Relaxed structures from a DFT study of these cases:
- an O vacancy near the interface of amorphous Al2O3 on amorphous In3GaZn2O8
- an O vacancy with added N near the interface of amorphous Al2O3 on amorphous In3GaZn2O8

They can include metastable forms and reference structures, such as a clean host or a free molecule. Learned potentials proposed many of the starting structures, and made any amorphous part.

A periodic cell (Al52Ga10In30NO157Zn20, charge -1), relaxed in r2SCAN:
270
Lattice="11 0 0 0 11 0 0 0 26.1985" pbc="T T T"
N 5.28 7.05 0.149
O 0.263 10.064 0.213
In 8.172 3.537 0.405
O 7.443 9.365 0.393
In 2.517 3.707 0.642
Zn 6.823 0.171 0.74
Zn 3.572 0.346 0.737
O 9.18 5.194 1.01
Ga 5.613 5.372 0.958
In 3.438 7.475 1.043
O 5.964 3.287 1.13
In 9.323 9.082 1.128
O 1.251 7.772 1.214
O 3.764 5.135 1.488
In 0.066 6.017 1.458
O 9.134 2.259 1.713
Zn 0.001 2.389 1.655
O 3.231 9.69 1.7
O 3.277 2.018 1.902
Zn 1.294 9.719 1.959
O 0.98 3.958 2.292
O 5.807 0.142 2.421
O 9.43 7.468 2.448
O 0.842 0.776 2.585
O 8.848 10.516 2.619
In 5.341 2.169 2.75
O 6.448 5.719 2.728
Zn 8.383 5.733 2.697
O 3.915 7.284 3.143
Zn 4.128 5.184 3.417
Ga 2.331 1.527 3.469
Zn 8.859 2.751 3.534
In 4.262 9.454 3.526
Ga 10.313 0.082 3.559
O 0.557 6.504 3.65
O 0.231 9.432 3.666
O 7.149 1.983 3.93
O 9.406 4.535 4.017
Ga 10.184 7.731 4.148
In 7.245 10.72 4.13
O 4.7 3.507 4.217
O 6.126 8.954 4.217
O 3.497 0.334 4.288
In 0.633 4.429 4.332
Zn 2.313 7.119 4.268
O 10.041 1.531 4.614
In 6.392 6.914 4.565
O 2.656 5.291 4.835
O 1.772 2.571 4.887
O 8.517 7.155 5.047
O 2.954 8.698 5.233
Zn 1.199 9.479 5.382
In 6.308 2.87 5.63
O 8.841 10.183 5.575
O 6.829 4.994 5.673
O 10.841 8.107 5.929
Zn 4.3 0.493 6.033
O 6.338 0.503 5.979
In 8.935 5.024 6.059
In 3.158 3.875 6.17
O 0.085 4.84 6.321
O 5.191 6.962 6.302
In 9.155 1.062 6.473
Zn 1.183 1.585 6.52
O 4.51 2.361 6.625
O 8.134 2.965 6.749
In 8.869 8.431 6.858
O 1.225 10.654 6.866
Zn 0.383 6.568 7.074
In 3.886 8.268 7.13
Zn 5.869 5.481 7.32
O 10.632 1.929 7.554
O 4.297 10.313 7.618
O 2.119 2.856 7.724
O 9.359 6.444 7.667
O 1.787 7.763 7.882
O 7.175 8.766 8.026
In 6.422 10.774 7.997
O 4.182 4.722 8.08
Ga 0.943 9.478 8.219
O 8.352 0.559 8.376
In 3.989 2.562 8.706
O 10.184 9.182 8.802
O 5.95 1.727 8.903
In 7.79 2.78 8.852
O 6.844 4.825 8.919
In 0.396 3.033 9.094
Zn 8.648 5.606 9.261
O 4.37 8.056 9.257
O 9.463 3.857 9.695
Zn 2.302 7.51 9.819
O 1.809 9.67 9.851
In 3.944 10.127 9.872
O 3.248 1.097 10.008
In 6.569 8.197 9.954
In 9.299 0.071 10.139
In 4.849 5.201 10.053
O 6.062 10.246 10.209
Ga 10.175 8.059 10.341
O 10.854 1.373 10.411
O 1.867 3.734 10.385
O 8.519 7.214 10.412
O 0.546 6.906 10.608
Zn 1.49 0.451 10.686
O 4.653 3.25 10.72
Zn 5.978 1.615 10.901
O 7.976 1.661 10.864
O 3.224 6.311 11.056
O 6.03 6.498 11.157
O 9.875 9.526 11.514
Ga 3.027 2.746 11.574
In 9.271 2.929 11.841
In 1.457 5.308 11.832
O 3.741 9.541 12.01
Zn 7.9 6.381 12.135
O 2.121 1.292 12.341
In 4.499 7.483 12.3
O 10.876 3.998 12.404
O 7.973 4.521 12.559
O 6.27 8.581 12.644
O 5.309 1.243 12.664
Zn 5.542 10.358 12.761
O 2.926 4.082 12.852
O 10.046 1.407 13.308
Ga 9.946 8.972 13.291
O 8.722 7.572 13.481
Ga 0.862 1.444 13.633
O 0.654 8.393 13.709
In 2.482 9.493 13.661
O 0.927 5.679 13.984
O 3.424 7.542 14.013
Al 10.983 4.233 14.128
Ga 5.905 2.072 14.165
O 5.692 3.917 14.215
Al 7.546 4.225 14.248
O 7.717 2.423 14.433
Zn 3.85 4.505 14.385
In 7.147 8.514 14.562
O 6.388 10.472 14.629
O 1.324 10.954 14.609
O 0.954 2.905 14.743
O 9.437 9.93 14.809
Al 0.785 7.1 14.924
O 9.457 4.511 14.972
In 9.16 1.091 15.206
O 7.294 5.722 15.31
O 3.083 9.401 15.726
O 10.234 7.261 15.821
O 5.263 1.586 15.882
O 4.071 5.789 15.923
Al 8.99 5.983 15.902
Al 3.66 7.651 15.867
O 5.641 7.689 15.926
O 1.939 6.906 16.21
Al 6.171 0.08 16.251
O 3.029 3.567 16.295
Al 9.786 8.959 16.291
Al 1.838 10.538 16.314
Al 5.801 5.87 16.382
Al 1.251 2.681 16.507
O 8.101 8.463 16.601
O 10.411 2.084 16.697
Al 2.405 5.238 16.738
O 7.851 0.412 16.764
O 2.077 1.182 16.868
Al 4.573 2.885 16.921
O 0.67 4.355 17.047
O 0.281 9.715 16.972
O 5.775 4.191 17.191
O 5.519 9.856 17.324
Al 9.779 3.596 17.395
O 8.901 5.175 17.471
Al 6.553 8.293 17.479
O 8.059 2.888 17.82
O 3.878 7.783 17.883
O 6.648 6.418 17.963
Al 7.3 4.48 18.093
O 2.567 10.287 18.167
Al 7.92 1.224 18.339
Al 4.098 9.473 18.295
O 4.247 2.044 18.404
O 2.55 5.359 18.502
Al 2.556 1.188 18.71
Al 0.846 9.64 18.714
O 1.428 2.617 18.798
O 6.49 0.604 19.143
Al 1.073 4.407 19.058
Al 2.813 7.007 19.066
O 10.197 3.521 19.179
O 6.859 8.577 19.216
O 1.408 8.046 19.276
O 9.309 0.84 19.382
O 0.014 5.796 19.407
O 10.195 9.086 19.372
Al 10.859 1.855 19.497
O 0.807 0.257 19.55
Al 7.235 6.874 19.719
O 7.58 4.766 19.838
Al 5.124 1.572 19.919
Al 9.445 5.076 20
Al 10.731 7.441 19.988
O 4.49 9.637 20.002
O 8.951 6.861 20.155
Al 6.309 9.944 20.321
Al 9.35 10.301 20.321
O 3.352 1.061 20.39
O 3.513 6.705 20.661
O 6.054 2.838 20.867
O 1.702 4.335 20.943
O 5.995 6.354 20.885
O 7.88 10.147 21.188
O 0.314 1.937 21.253
Al 6.236 4.608 21.261
O 5.564 0.44 21.38
Al 3.826 10.637 21.395
Al 0.855 0.265 21.468
O 2.086 10.011 21.528
Al 2.994 5.329 21.592
O 9.894 4.669 21.657
O 0.45 7.281 21.694
O 10.387 10.348 21.738
Al 4.858 7.467 21.797
O 5.999 8.805 21.851
Al 1.277 3.061 22.11
O 4.407 4.388 22.081
Al 6.592 1.713 22.233
Al 1.621 8.503 22.368
Al 0.227 5.655 22.614
O 8.224 2.395 22.666
O 3.339 8.195 22.688
O 7.215 4.875 22.787
Al 7.266 9.536 22.867
O 2.688 2.363 22.96
Al 8.847 4.129 22.997
O 2.201 5.871 23.106
O 3.953 10.925 23.252
O 0.918 0.487 23.416
Al 4.099 3.291 23.434
O 0.542 3.942 23.393
Al 10.252 10.023 23.45
O 7.104 0.315 23.462
O 4.985 6.517 23.464
O 8.845 8.894 23.509
O 5.545 2.303 23.631
Al 2.584 0.801 23.843
O 9.9 5.913 23.789
O 0.612 8.898 23.86
Al 3.342 6.992 23.979
Al 6.435 5.752 24.147
Al 8.446 1.517 24.233
Al 5.441 10.989 24.235
Al 9.177 7.353 24.408
O 6.006 9.329 24.375
O 9.748 0.35 24.584
O 9.277 3.401 24.667
O 7.496 7.02 24.77
Al -0.001 3.815 25.038
O 3.931 3.391 25.221
Al 0.465 0.59 25.35
O 2.501 7.732 25.286
O 6.429 4.489 25.379
O 2.287 0.544 25.521
Al 5.659 2.677 25.543
Al 0.856 8.395 25.648
O 7.392 1.796 25.659
Al 6.463 8.222 25.658
O 5.13 0.789 25.805
O 10.147 7.761 25.82
O 0.435 2.301 25.905
O 0.958 4.938 26

A periodic cell (Al52Ga10In30NO157Zn20, charge -1), relaxed in r2SCAN:
270
Lattice="11 0 0 0 11 0 0 0 26.1985" pbc="T T T"
N 5.259 7.027 0.141
O 0.296 10.068 0.224
O 7.507 9.452 0.29
In 8.191 3.551 0.356
In 2.503 3.715 0.636
Zn 6.868 0.23 0.77
Zn 3.582 0.335 0.754
Ga 5.599 5.331 0.939
O 9.167 5.211 0.986
O 5.966 3.286 1.117
In 3.438 7.459 1.102
In 9.373 9.112 1.089
O 1.289 7.731 1.172
In 0.05 6.03 1.417
O 3.752 5.137 1.502
Zn 10.993 2.408 1.627
O 9.123 2.271 1.686
O 3.234 9.699 1.754
O 3.275 2.026 1.911
Zn 1.306 9.715 1.961
O 0.967 3.969 2.275
O 5.82 0.153 2.418
O 9.419 7.493 2.418
O 0.832 0.797 2.571
O 8.84 10.528 2.585
In 5.332 2.177 2.745
O 6.445 5.734 2.693
Zn 8.378 5.745 2.678
O 3.93 7.276 3.186
Zn 4.11 5.178 3.427
Ga 10.305 0.098 3.529
Ga 2.321 1.538 3.467
Zn 8.845 2.76 3.51
O 0.548 6.518 3.628
O 0.222 9.443 3.645
In 4.246 9.463 3.574
O 7.141 1.993 3.925
O 9.392 4.543 3.995
Ga 10.168 7.736 4.125
In 7.241 10.73 4.125
O 4.692 3.509 4.217
O 6.125 8.959 4.208
O 3.484 0.35 4.303
In 0.617 4.439 4.312
Zn 2.297 7.12 4.284
In 6.369 6.911 4.545
O 10.018 1.534 4.596
O 2.635 5.291 4.836
O 1.753 2.581 4.884
O 8.502 7.157 5.021
O 2.926 8.706 5.242
Zn 1.168 9.491 5.378
In 6.294 2.875 5.626
O 8.826 10.187 5.564
O 6.814 5.001 5.658
O 10.82 8.11 5.91
Zn 4.288 0.505 6.045
O 6.326 0.509 5.976
In 8.92 5.024 6.042
In 3.133 3.881 6.18
O 0.069 4.851 6.299
O 5.171 6.965 6.288
In 9.143 1.068 6.462
Zn 1.165 1.591 6.516
O 4.497 2.373 6.626
O 8.117 2.971 6.743
In 8.848 8.428 6.839
O 1.188 10.66 6.866
Zn 0.363 6.574 7.062
In 3.871 8.265 7.134
Zn 5.853 5.486 7.309
O 10.609 1.962 7.533
O 4.286 10.31 7.615
O 2.106 2.85 7.73
O 9.339 6.445 7.652
O 1.767 7.762 7.877
O 7.162 8.762 8.017
In 6.414 10.773 7.995
O 4.165 4.727 8.072
Ga 0.925 9.478 8.219
O 8.345 0.56 8.367
In 3.979 2.559 8.707
In 7.778 2.778 8.848
O 10.167 9.178 8.802
O 5.94 1.725 8.906
O 6.826 4.825 8.906
In 0.379 3.03 9.097
Zn 8.633 5.603 9.247
O 4.36 8.048 9.251
O 9.445 3.856 9.696
Zn 2.283 7.507 9.818
O 1.799 9.664 9.847
In 6.561 8.19 9.949
In 3.937 10.121 9.871
O 3.241 1.088 10.001
In 4.831 5.203 10.045
In 9.281 0.062 10.137
O 6.056 10.238 10.2
Ga 10.159 8.054 10.341
O 10.842 1.36 10.394
O 1.851 3.737 10.384
O 8.505 7.204 10.408
O 0.529 6.902 10.609
Zn 1.482 0.449 10.679
O 4.638 3.25 10.717
Zn 5.964 1.618 10.908
O 7.963 1.655 10.862
O 3.208 6.309 11.05
O 6.021 6.489 11.152
O 9.858 9.519 11.514
Ga 3.011 2.752 11.573
In 9.256 2.919 11.847
In 1.44 5.307 11.838
O 3.73 9.53 12.004
Zn 7.889 6.366 12.133
O 2.107 1.298 12.329
In 4.491 7.471 12.297
O 10.866 3.98 12.408
O 7.963 4.509 12.57
O 6.258 8.578 12.641
O 5.298 1.236 12.671
O 2.917 4.087 12.85
Zn 5.523 10.351 12.766
O 10.035 1.396 13.31
Ga 9.929 8.962 13.292
O 8.705 7.561 13.476
Ga 0.853 1.438 13.627
O 0.634 8.379 13.713
In 2.468 9.466 13.652
O 0.901 5.671 13.98
O 3.411 7.518 14.004
Al 10.971 4.216 14.134
Ga 5.886 2.054 14.187
O 5.68 3.899 14.221
Al 7.533 4.203 14.258
O 7.702 2.402 14.44
Zn 3.837 4.481 14.393
In 7.135 8.506 14.56
O 6.36 10.459 14.637
O 1.329 10.946 14.591
O 0.959 2.895 14.741
O 9.417 9.915 14.812
Al 0.763 7.086 14.93
O 9.449 4.49 14.989
In 9.148 1.075 15.212
O 7.283 5.69 15.328
O 3.079 9.38 15.711
O 10.214 7.242 15.831
O 5.243 1.569 15.909
O 4.054 5.767 15.918
Al 8.976 5.959 15.923
Al 3.646 7.63 15.86
O 5.627 7.667 15.916
O 1.927 6.886 16.203
Al 6.151 0.06 16.261
O 3.016 3.542 16.309
Al 9.772 8.944 16.298
Al 1.838 10.519 16.293
Al 5.78 5.841 16.382
Al 1.246 2.659 16.509
O 8.082 8.446 16.596
O 10.407 2.071 16.677
Al 2.389 5.22 16.742
O 7.833 0.386 16.769
O 2.064 1.153 16.876
O 0.29 9.696 16.936
Al 4.54 2.852 16.963
O 0.665 4.334 17.053
O 5.743 4.164 17.208
O 5.502 9.837 17.336
Al 9.781 3.576 17.395
O 8.892 5.154 17.496
Al 6.533 8.273 17.467
O 8.048 2.869 17.787
O 3.876 7.754 17.881
O 6.626 6.395 17.951
Al 7.278 4.444 18.093
O 2.575 10.25 18.17
Al 7.898 1.22 18.331
Al 4.098 9.432 18.322
O 4.195 2.013 18.452
O 2.562 5.344 18.5
Al 2.525 1.132 18.726
Al 0.851 9.594 18.677
O 1.422 2.588 18.805
O 6.455 0.62 19.144
Al 1.104 4.39 19.09
Al 2.807 6.989 19.071
O 10.182 3.49 19.181
O 1.372 7.991 19.209
O 6.83 8.561 19.208
O 9.32 0.865 19.334
O 10.165 9.076 19.276
O 0.014 5.757 19.435
O 0.792 0.213 19.526
Al 10.868 1.849 19.516
Al 7.196 6.852 19.679
O 7.53 4.694 19.843
Al 10.673 7.433 19.93
Al 5.052 1.524 19.968
Al 9.419 5.04 19.967
O 8.906 6.815 20.05
O 4.514 9.545 20.04
Al 9.434 10.334 20.241
Al 6.308 9.963 20.284
O 3.303 0.921 20.43
O 3.481 6.779 20.697
O 5.905 2.837 20.938
O 1.784 4.314 20.915
O 5.97 6.341 20.858
O 7.926 10.211 21.047
O 0.385 1.891 21.261
Al 6.191 4.605 21.267
Al 0.924 0.181 21.425
O 5.563 0.387 21.392
O 2.033 9.818 21.531
Al 3.762 10.448 21.457
O 9.837 4.633 21.64
O 0.163 7.411 21.639
Al 2.901 5.457 21.69
O 10.372 10.407 21.71
Al 4.919 7.48 21.804
O 6.141 8.794 21.933
Al 1.305 3.081 22.086
O 4.316 4.519 22.227
Al 6.496 1.688 22.266
Al 1.711 8.159 22.445
Al 0.101 5.757 22.547
Al 7.517 9.589 22.646
O 8.149 2.291 22.68
O 3.561 8.361 22.713
O 7.193 4.844 22.781
O 1.872 6.281 22.863
O 2.676 2.369 22.997
Al 8.805 4.073 22.971
O 0.603 4.028 23.348
O 3.941 10.943 23.267
O 0.937 0.388 23.432
Al 10.415 10.018 23.414
Al 4.077 3.316 23.481
O 5.14 6.668 23.491
O 8.937 8.913 23.465
O 7.037 0.112 23.562
O 5.527 2.313 23.658
O 9.812 5.892 23.785
Al 2.577 0.809 23.86
O 0.663 8.798 23.865
Al 6.506 5.787 24.15
Al 8.461 1.455 24.248
Al 5.375 10.887 24.31
Al 9.218 7.388 24.408
Al 4.157 7.913 24.358
O 9.778 0.317 24.582
O 9.302 3.358 24.607
O 7.524 7.103 24.81
O 5.402 9.185 24.764
Al 0.019 3.846 24.973
O 3.941 3.397 25.263
O 2.715 8.077 25.334
Al 0.473 0.599 25.371
O 6.471 4.512 25.381
O 2.294 0.591 25.546
Al 5.655 2.655 25.546
O 7.406 1.788 25.648
Al 0.954 8.411 25.626
O 5.138 0.805 25.828
O 10.203 7.767 25.819
Al 6.495 8.214 25.793
O 0.431 2.328 25.873
O 0.956 4.952 25.978

A periodic cell (Al52Ga10In30NO157Zn20, net moment 1 μB), relaxed in r2SCAN:
270
Lattice="11 0 0 0 11 0 0 0 26.1985" pbc="T T T"
O 7.565 9.515 0.243
O 0.315 10.072 0.214
In 8.228 3.552 0.345
N 5.468 7.113 0.485
In 2.5 3.715 0.635
Zn 3.592 0.338 0.76
Zn 6.932 0.276 0.803
Ga 5.658 5.235 1.01
O 9.153 5.229 0.984
O 5.988 3.262 1.13
In 3.417 7.457 1.12
O 1.292 7.734 1.143
In 9.407 9.127 1.091
O 3.781 5.168 1.444
In 0.048 6.032 1.415
Zn 0.003 2.397 1.634
O 9.131 2.263 1.679
O 3.248 9.686 1.746
O 3.277 2.033 1.907
Zn 1.319 9.744 1.962
O 0.978 3.969 2.265
O 5.843 0.144 2.41
O 9.434 7.5 2.406
O 0.84 0.792 2.578
O 8.845 10.536 2.578
O 6.47 5.741 2.71
Zn 8.408 5.752 2.707
In 5.326 2.148 2.766
O 3.911 7.267 3.178
Zn 4.089 5.188 3.422
Ga 10.303 0.089 3.55
Ga 2.326 1.547 3.474
Zn 8.845 2.751 3.51
O 0.554 6.513 3.608
O 0.232 9.44 3.636
In 4.246 9.461 3.585
O 7.143 1.989 3.929
O 9.401 4.533 3.996
Ga 10.178 7.735 4.122
In 7.246 10.723 4.139
O 4.709 3.533 4.185
O 6.132 8.945 4.185
O 3.526 0.374 4.282
In 0.623 4.435 4.309
Zn 2.288 7.124 4.31
O 10.023 1.539 4.595
In 6.392 6.914 4.583
O 2.635 5.29 4.831
O 1.759 2.587 4.885
O 8.519 7.156 5.012
O 2.926 8.72 5.233
Zn 1.163 9.496 5.387
In 6.294 2.892 5.623
O 8.851 10.188 5.55
O 6.828 5.014 5.666
O 10.833 8.101 5.9
Zn 4.296 0.518 6.05
O 6.332 0.503 5.977
In 8.937 5.008 6.056
In 3.115 3.91 6.217
O 0.088 4.858 6.293
O 5.14 6.948 6.278
In 9.149 1.071 6.469
Zn 1.164 1.601 6.523
O 4.496 2.393 6.608
O 8.112 2.972 6.74
In 8.871 8.431 6.85
O 1.163 10.669 6.868
Zn 0.37 6.575 7.076
In 3.871 8.27 7.14
Zn 5.851 5.491 7.318
O 10.602 2.013 7.512
O 4.285 10.315 7.608
O 2.109 2.842 7.742
O 9.349 6.438 7.651
O 1.773 7.769 7.872
O 7.158 8.748 7.991
In 6.42 10.767 7.998
O 4.159 4.729 8.074
Ga 0.925 9.482 8.226
O 8.353 0.556 8.37
In 3.986 2.55 8.706
O 10.166 9.162 8.789
O 5.943 1.721 8.902
In 7.777 2.78 8.851
O 6.823 4.828 8.906
In 0.373 3.026 9.113
O 4.365 8.047 9.247
Zn 8.633 5.602 9.252
O 9.438 3.856 9.707
Zn 2.276 7.511 9.823
O 1.803 9.657 9.848
In 6.562 8.179 9.934
In 3.944 10.117 9.877
O 3.246 1.081 9.998
In 4.817 5.205 10.053
In 9.266 0.067 10.158
O 6.069 10.227 10.186
Ga 10.155 8.052 10.34
O 10.847 1.343 10.378
O 1.842 3.742 10.39
O 8.5 7.203 10.407
O 0.524 6.898 10.604
Zn 1.488 0.443 10.68
O 4.632 3.249 10.714
Zn 5.958 1.625 10.912
O 7.956 1.663 10.866
O 3.202 6.314 11.053
O 6.016 6.489 11.152
O 9.853 9.516 11.513
Ga 3.004 2.757 11.575
In 1.43 5.311 11.846
In 9.238 2.93 11.865
O 3.732 9.532 12.005
Zn 7.879 6.375 12.14
O 2.104 1.3 12.327
In 4.491 7.473 12.301
O 10.853 3.986 12.422
O 7.964 4.522 12.599
O 6.256 8.576 12.648
O 5.298 1.235 12.674
O 2.913 4.094 12.848
Zn 5.52 10.35 12.774
O 10.027 1.393 13.305
Ga 9.925 8.962 13.294
O 8.704 7.561 13.484
Ga 0.845 1.44 13.621
O 0.631 8.382 13.715
In 2.465 9.471 13.651
O 0.896 5.672 13.991
O 3.405 7.527 14.005
Al 10.965 4.219 14.149
Ga 5.883 2.05 14.192
O 5.673 3.895 14.234
Al 7.519 4.202 14.277
O 7.699 2.401 14.445
Zn 3.833 4.478 14.392
In 7.135 8.51 14.564
O 6.354 10.46 14.642
O 1.322 10.949 14.588
O 0.954 2.892 14.741
O 9.41 9.915 14.816
Al 0.758 7.092 14.934
O 9.458 4.477 15.047
In 9.146 1.073 15.213
O 7.282 5.685 15.35
O 3.077 9.388 15.717
O 10.213 7.246 15.841
O 5.239 1.57 15.917
O 4.048 5.771 15.914
Al 8.971 5.97 15.946
Al 3.641 7.637 15.857
O 5.625 7.671 15.922
O 1.924 6.895 16.208
Al 6.145 0.062 16.264
O 3.011 3.542 16.306
Al 9.769 8.947 16.302
Al 1.83 10.523 16.288
Al 5.768 5.845 16.388
Al 1.245 2.657 16.506
O 8.081 8.441 16.607
O 10.407 2.066 16.683
Al 2.387 5.223 16.73
O 7.827 0.385 16.774
O 2.062 1.152 16.88
O 0.289 9.697 16.94
Al 4.532 2.854 16.967
O 0.664 4.336 17.051
O 5.728 4.17 17.22
O 5.5 9.844 17.349
Al 9.776 3.589 17.361
O 8.889 5.172 17.528
Al 6.526 8.279 17.469
O 8.041 2.879 17.768
O 3.873 7.759 17.88
O 6.611 6.399 17.965
Al 7.269 4.447 18.092
O 2.57 10.254 18.188
Al 7.89 1.233 18.325
Al 4.092 9.434 18.323
O 4.184 2.016 18.461
O 2.561 5.345 18.49
Al 2.518 1.135 18.725
Al 0.85 9.601 18.679
O 1.421 2.594 18.808
Al 1.103 4.394 19.07
Al 2.8 6.987 19.055
O 6.448 0.633 19.155
O 10.175 3.5 19.16
O 1.371 7.997 19.229
O 6.82 8.567 19.218
O 9.305 0.882 19.337
O 10.161 9.086 19.276
O 0.024 5.761 19.446
O 0.771 0.227 19.522
Al 10.857 1.864 19.498
Al 7.196 6.861 19.673
O 7.517 4.683 19.849
Al 9.419 5.038 19.938
Al 10.656 7.438 19.912
Al 5.033 1.526 19.976
O 8.902 6.81 20.028
O 4.516 9.53 20.051
Al 9.433 10.35 20.234
Al 6.307 9.99 20.268
O 3.293 0.91 20.44
O 3.514 6.764 20.669
O 1.803 4.319 20.908
O 6 6.35 20.895
O 5.877 2.845 20.953
O 7.922 10.213 21.037
O 0.374 1.917 21.255
Al 6.207 4.603 21.255
Al 0.904 0.213 21.41
O 5.559 0.388 21.404
O 1.989 9.836 21.511
Al 3.739 10.422 21.459
O 9.829 4.64 21.626
O 0.106 7.437 21.634
Al 2.907 5.467 21.68
Al 4.922 7.503 21.745
O 10.355 10.438 21.717
O 6.144 8.792 21.979
Al 1.312 3.095 22.075
Al 6.488 1.697 22.261
O 4.326 4.564 22.272
Al 1.649 8.182 22.376
Al 0.085 5.771 22.522
O 3.552 8.428 22.584
Al 7.535 9.599 22.634
O 8.14 2.3 22.68
O 7.181 4.84 22.793
O 1.864 6.333 22.813
O 2.683 2.379 22.993
Al 8.81 4.083 22.964
O 0.621 4.06 23.336
O 3.935 10.922 23.289
O 0.937 0.406 23.436
Al 10.426 10.039 23.417
Al 4.079 3.327 23.49
O 8.95 8.928 23.465
O 7.047 0.107 23.575
O 5.089 6.738 23.623
O 5.521 2.302 23.67
O 9.795 5.899 23.768
Al 2.579 0.824 23.858
O 0.692 8.815 23.858
Al 6.496 5.803 24.122
Al 8.46 1.453 24.237
Al 4.083 8.094 24.211
Al 5.385 10.925 24.32
Al 9.218 7.399 24.395
O 9.783 0.33 24.591
O 9.316 3.375 24.597
O 7.503 7.132 24.783
O 5.364 9.204 24.817
Al 0.037 3.859 24.96
O 3.942 3.388 25.273
O 2.765 8.057 25.334
Al 0.483 0.613 25.37
O 6.42 4.593 25.423
O 2.305 0.595 25.546
O 7.409 1.821 25.634
Al 5.646 2.643 25.562
Al 0.961 8.412 25.616
O 5.153 0.815 25.847
O 10.207 7.776 25.801
Al 6.56 8.29 25.762
O 0.447 2.344 25.87
O 0.962 4.97 25.971
